Relaxed structures: P63mc MgTe(10-10) on R-3 CaPdF6(11-20)

4 cells of MgTe(10-10) on 3 of CaPdF6(11-20), with [1-210] along [1-100]; the film is strained by −1.2% and −3.8% in the plane and +2.5% along its normal. The learned potential PET-MAD placed the film on the substrate, for up to three pairs of terminations. DFT then relaxed up to 6 Å on each side of the interface, with the rest of the substrate held and the rest of the film rigid, and the same atoms of each slab alone.

The interface (24 Ca, 144 F, 40 Mg, 24 Pd and 40 Te atoms), relaxed in r2SCAN+rVV10:
272
Lattice="-4.485 7.5257 0 -12.6278 -7.5257 0 0 0 53.76" pbc="T T F"
F -15.104 0.229 7.309
F -9.4 0.229 7.309
F -3.695 0.229 7.309
F -12.534 0.406 8.037
F -6.83 0.406 8.037
F -1.126 0.406 8.037
F -9.68 -5.018 8.445
F -8.46 2.508 8.445
F -2.756 2.508 8.445
Pd -14.182 0.628 8.872
Pd -8.478 0.628 8.872
Pd -2.773 0.627 8.872
F -14.187 -1.241 9.358
F -8.483 -1.241 9.358
F -2.778 -1.241 9.358
Ca -14.824 -3.293 9.701
Ca -9.12 -3.293 9.701
Ca -7.9 4.232 9.701
F -11.378 -6.697 9.839
F -10.158 0.829 9.839
F -4.454 0.829 9.839
F -12.743 -4.144 9.885
F -7.038 -4.144 9.885
F -5.819 3.382 9.885
F -13.221 1.003 10.533
F -7.517 1.003 10.533
F -1.812 1.003 10.533
F -11.25 -2.066 10.684
F -5.546 -2.066 10.684
F -4.326 5.46 10.684
F -10.296 -4.407 11.23
F -9.077 3.119 11.23
F -3.373 3.119 11.23
Ca -12.627 -7.355 11.501
Ca -11.408 0.17 11.501
Ca -5.704 0.17 11.501
Pd -11.992 -3.631 11.577
Pd -6.288 -3.631 11.577
Pd -5.069 3.895 11.577
F -13.762 -2.914 11.945
F -8.058 -2.914 11.945
F -6.838 4.611 11.945
F -12.628 -5.22 12.405
F -15.199 -0.631 12.45
F -9.495 -0.631 12.45
F -3.79 -0.631 12.45
F -11.409 2.305 12.405
F -5.704 2.305 12.405
F -11.21 -3.066 13.224
F -5.506 -3.065 13.224
F -13.982 1.699 13.185
F -8.277 1.699 13.185
F -2.573 1.699 13.185
F -4.287 4.46 13.224
F -12.583 -0.612 13.313
F -6.879 -0.612 13.313
F -1.174 -0.612 13.313
Ca -9.166 -3.763 14.002
Pd -14.261 0 14.002
Pd -8.556 0 14.002
Pd -2.852 0 14.002
Ca -7.947 3.763 14.002
Ca -2.243 3.763 14.002
F -15.939 0.612 14.69
F -10.234 0.612 14.69
F -4.53 0.612 14.69
F -14.57 -1.684 14.856
F -8.865 -1.684 14.856
F -3.161 -1.685 14.856
F -12.938 -4.423 14.987
F -11.719 3.103 14.987
F -6.014 3.103 14.987
F -13.341 0.66 15.545
F -7.637 0.66 15.545
F -1.933 0.66 15.545
F -11.709 -2.078 15.675
F -6.005 -2.078 15.675
F -4.786 5.447 15.675
F -10.34 -4.375 15.842
F -9.121 3.151 15.842
F -3.417 3.151 15.842
Pd -12.018 -3.763 16.53
Pd -6.314 -3.763 16.53
Ca -11.409 0 16.53
Ca -5.704 0 16.53
Ca 0 0 16.53
Pd -5.095 3.763 16.53
F -13.696 -3.151 17.219
F -7.992 -3.151 17.219
F -6.772 4.375 17.219
F -12.327 -5.447 17.386
F -11.108 2.078 17.386
F -5.404 2.078 17.386
F -15.18 -0.66 17.516
F -9.476 -0.66 17.516
F -3.772 -0.66 17.516
F -11.099 -3.103 18.074
F -5.394 -3.103 18.074
F -4.175 4.423 18.074
F -13.952 1.684 18.204
F -8.247 1.685 18.204
F -2.543 1.685 18.204
F -12.583 -0.612 18.371
F -6.879 -0.612 18.371
F -1.174 -0.612 18.371
Ca -9.166 -3.763 19.059
Pd -14.261 0 19.059
Pd -8.556 0 19.059
Pd -2.852 0 19.059
Ca -7.947 3.763 19.059
Ca -2.243 3.763 19.059
F -15.939 0.612 19.748
F -10.234 0.612 19.748
F -4.53 0.612 19.748
F -14.57 -1.684 19.915
F -8.865 -1.684 19.915
F -3.161 -1.685 19.915
F -12.938 -4.423 20.045
F -11.719 3.103 20.045
F -6.014 3.103 20.045
F -13.341 0.66 20.603
F -7.637 0.66 20.603
F -1.933 0.66 20.603
F -11.709 -2.078 20.733
F -6.005 -2.078 20.733
F -4.786 5.447 20.733
F -10.34 -4.375 20.9
F -9.121 3.151 20.9
F -3.417 3.151 20.9
Pd -12.018 -3.763 21.589
Pd -6.314 -3.763 21.589
Ca -11.409 0 21.589
Ca -5.704 0 21.589
Ca 0 0 21.589
Pd -5.095 3.763 21.589
F -7.965 -2.976 22.108
F -13.643 -2.99 22.223
F -6.779 4.353 22.235
F -4.006 -1.114 22.353
F -12.686 -5.415 22.512
F -5.807 2.031 22.514
F -11.585 2.169 22.505
F -15.089 -0.479 22.688
F -9.228 0.942 22.778
F -9.69 4.166 23.134
F -11.085 -3.355 23.259
Ca -8.013 2.642 23.282
Ca -2.311 3.154 23.313
F -4.285 4.236 23.341
F -6.521 -1.023 23.459
F -3.24 1.173 23.477
F -5.207 6.87 23.47
Ca -8.96 -4.153 23.677
F -11.808 -0.686 23.66
Pd -3.171 -0.717 24.023
F -9.2 -1.86 24.271
F -14.24 1.493 24.416
Pd -14.561 -0.435 24.564
Pd -7.97 -0.388 24.634
F -7.716 4.914 24.689
F -15.107 -2.333 24.798
F -7.354 -3.547 24.941
F -6.951 1.299 24.978
Ca -5.509 -2.477 25.105
F -13.995 -4.902 25.179
Ca -4.659 5.921 25.288
F -9.308 2.79 25.507
Ca -10.94 -1.298 25.645
F -2.204 -0.339 25.733
F -12.172 -6.92 25.763
Pd -12.175 -4.961 25.834
F -11.768 0.865 25.998
F -9.058 0.238 26.18
F -12.425 -3.075 26.409
F -5.38 4.182 26.617
F -14.323 -0.28 26.675
Pd -10.91 2.506 26.713
F -9.618 -2.735 26.849
F -5.019 -1.07 26.792
F -5.049 1.393 26.775
Mg -7.309 1.188 26.884
F -10.554 -5.252 27.072
Mg -3.475 -0.009 27.099
Pd -3.903 2.946 27.157
F -5.955 -3.235 27.406
F -15.137 -3.245 27.567
F -4.359 6.361 27.606
Mg -12.829 0.447 27.666
Mg -16.022 0.453 27.688
F -2.582 1.613 27.692
F -11.625 -0.923 27.819
F -7.224 2.743 27.921
Mg -13.413 -3.936 27.977
F -12.5 2.393 27.971
F -2.799 -1.476 28.102
F -7.177 -0.282 28.08
Mg -9.625 -3.94 28.239
F -12.793 -5.739 28.346
Mg -6.402 4.422 28.305
Mg -5.896 -1.649 28.454
Te -4.856 0.652 30.111
Te -14.404 0.817 30.112
Te -8.327 -2.012 30.241
Te -4.266 5.144 30.165
Te -12.152 -3.069 30.263
Te -8.795 4.209 30.344
Te -2.11 0.874 30.449
Te -9.066 1.336 30.534
Mg -13.335 -1.098 31.979
Mg -11.09 -4.909 32.141
Mg -4.924 -1.222 32.34
Mg -7.122 2.611 32.369
Te -8.647 -3.368 32.629
Te -10.78 0.446 32.579
Te -4.695 4.07 32.671
Te -2.473 0.228 33.085
Te -12.74 -3.303 34.048
Mg -8.799 -0.955 34.035
Te -14.983 0.46 34.048
Te -6.427 0.46 34.048
Mg -11.042 2.808 34.035
Mg -2.485 2.808 34.035
Te -8.669 4.223 34.048
Mg -4.728 6.571 34.035
Mg -11.956 -2.834 36.676
Te -9.582 -1.423 36.662
Mg -14.198 0.928 36.676
Mg -5.642 0.928 36.676
Te -11.824 2.34 36.662
Te -3.268 2.34 36.662
Mg -7.884 4.691 36.676
Te -5.51 6.103 36.662
Te -11.619 -5.184 38.089
Mg -7.678 -2.836 38.076
Te -13.862 -1.422 38.089
Te -5.305 -1.422 38.089
Mg -9.921 0.927 38.076
Mg -1.364 0.927 38.076
Te -7.548 2.341 38.089
Mg -3.607 4.689 38.076
Mg -10.834 -4.716 40.717
Te -8.46 -3.304 40.703
Mg -13.077 -0.953 40.717
Mg -4.521 -0.953 40.717
Te -10.703 0.459 40.703
Te -2.147 0.459 40.703
Mg -6.763 2.81 40.717
Te -4.389 4.222 40.703
Mg -8.751 -0.926 42.048
Mg -10.994 2.837 42.048
Mg -2.437 2.837 42.048
Mg -4.68 6.599 42.048
Te -12.697 -3.278 42.181
Te -14.94 0.485 42.181
Te -6.383 0.485 42.181
Te -8.626 4.248 42.181
Te -9.537 -1.392 44.684
Te -11.78 2.371 44.684
Te -3.223 2.371 44.684
Te -5.466 6.133 44.684
Mg -11.962 -2.848 44.901
Mg -14.204 0.915 44.901
Mg -5.648 0.915 44.901
Mg -7.89 4.678 44.901
Mg -7.206 -2.552 45.496
Mg -9.449 1.211 45.496
Mg -0.892 1.211 45.496
Mg -3.135 4.974 45.496
Te -11.391 -5.059 46.437
Te -13.634 -1.296 46.437
Te -5.077 -1.296 46.437
Te -7.32 2.467 46.437

The strained slab of P63mc MgTe(10-10) alone (40 Mg and 40 Te atoms), relaxed in r2SCAN+rVV10:
80
Lattice="-4.485 7.5257 0 -12.6278 -7.5257 0 0 0 32" pbc="T T F"
Te -9.171 -0.948 6.936
Te -11.415 2.816 6.935
Te -2.859 2.815 6.937
Te -5.1 6.58 6.936
Mg -11.298 -2.202 7.889
Mg -13.541 1.56 7.888
Mg -4.984 1.56 7.886
Mg -7.226 5.325 7.888
Mg -7.497 -2.497 8.469
Mg -9.743 1.264 8.469
Mg -1.183 1.266 8.47
Mg -3.427 5.027 8.47
Te -11.383 -4.804 8.7
Te -13.628 -1.042 8.7
Te -5.07 -1.04 8.7
Te -7.314 2.719 8.698
Te -8.219 -2.932 11.194
Te -10.462 0.83 11.195
Te -1.906 0.831 11.195
Te -4.149 4.593 11.196
Mg -10.587 -4.342 11.335
Mg -12.831 -0.58 11.335
Mg -4.274 -0.579 11.335
Mg -6.517 3.183 11.334
Te -12.544 -2.959 12.676
Mg -8.603 -0.611 12.663
Te -14.787 0.804 12.676
Te -6.23 0.804 12.676
Mg -10.846 3.152 12.663
Mg -2.289 3.152 12.663
Te -8.473 4.567 12.676
Mg -4.532 6.915 12.663
Mg -11.759 -2.49 15.303
Te -9.386 -1.078 15.29
Mg -14.002 1.272 15.303
Mg -5.446 1.272 15.303
Te -11.628 2.684 15.29
Te -3.072 2.684 15.29
Mg -7.688 5.035 15.303
Te -5.314 6.447 15.29
Te -11.423 -4.84 16.717
Mg -7.482 -2.492 16.704
Te -13.665 -1.078 16.717
Te -5.109 -1.078 16.717
Mg -9.724 1.271 16.704
Mg -1.168 1.271 16.704
Te -7.352 2.685 16.717
Mg -3.41 5.034 16.704
Mg -10.638 -4.372 19.344
Te -8.264 -2.96 19.331
Mg -12.881 -0.609 19.344
Mg -4.324 -0.609 19.344
Te -10.507 0.803 19.331
Te -1.95 0.803 19.331
Mg -6.567 3.154 19.344
Te -4.193 4.566 19.331
Mg -8.555 -0.582 20.675
Mg -10.798 3.181 20.675
Mg -2.241 3.181 20.675
Mg -4.484 6.944 20.675
Te -12.501 -2.934 20.809
Te -14.744 0.829 20.809
Te -6.187 0.829 20.809
Te -8.43 4.592 20.809
Te -9.341 -1.048 23.311
Te -11.584 2.715 23.311
Te -3.027 2.715 23.311
Te -5.27 6.478 23.311
Mg -11.766 -2.503 23.529
Mg -14.008 1.259 23.529
Mg -5.452 1.259 23.529
Mg -7.694 5.022 23.529
Mg -13.324 -5.971 24.124
Mg -15.566 -2.208 24.124
Mg -7.01 -2.208 24.124
Mg -9.252 1.555 24.124
Te -11.195 -4.715 25.065
Te -13.438 -0.952 25.065
Te -4.881 -0.952 25.065
Te -7.124 2.811 25.065
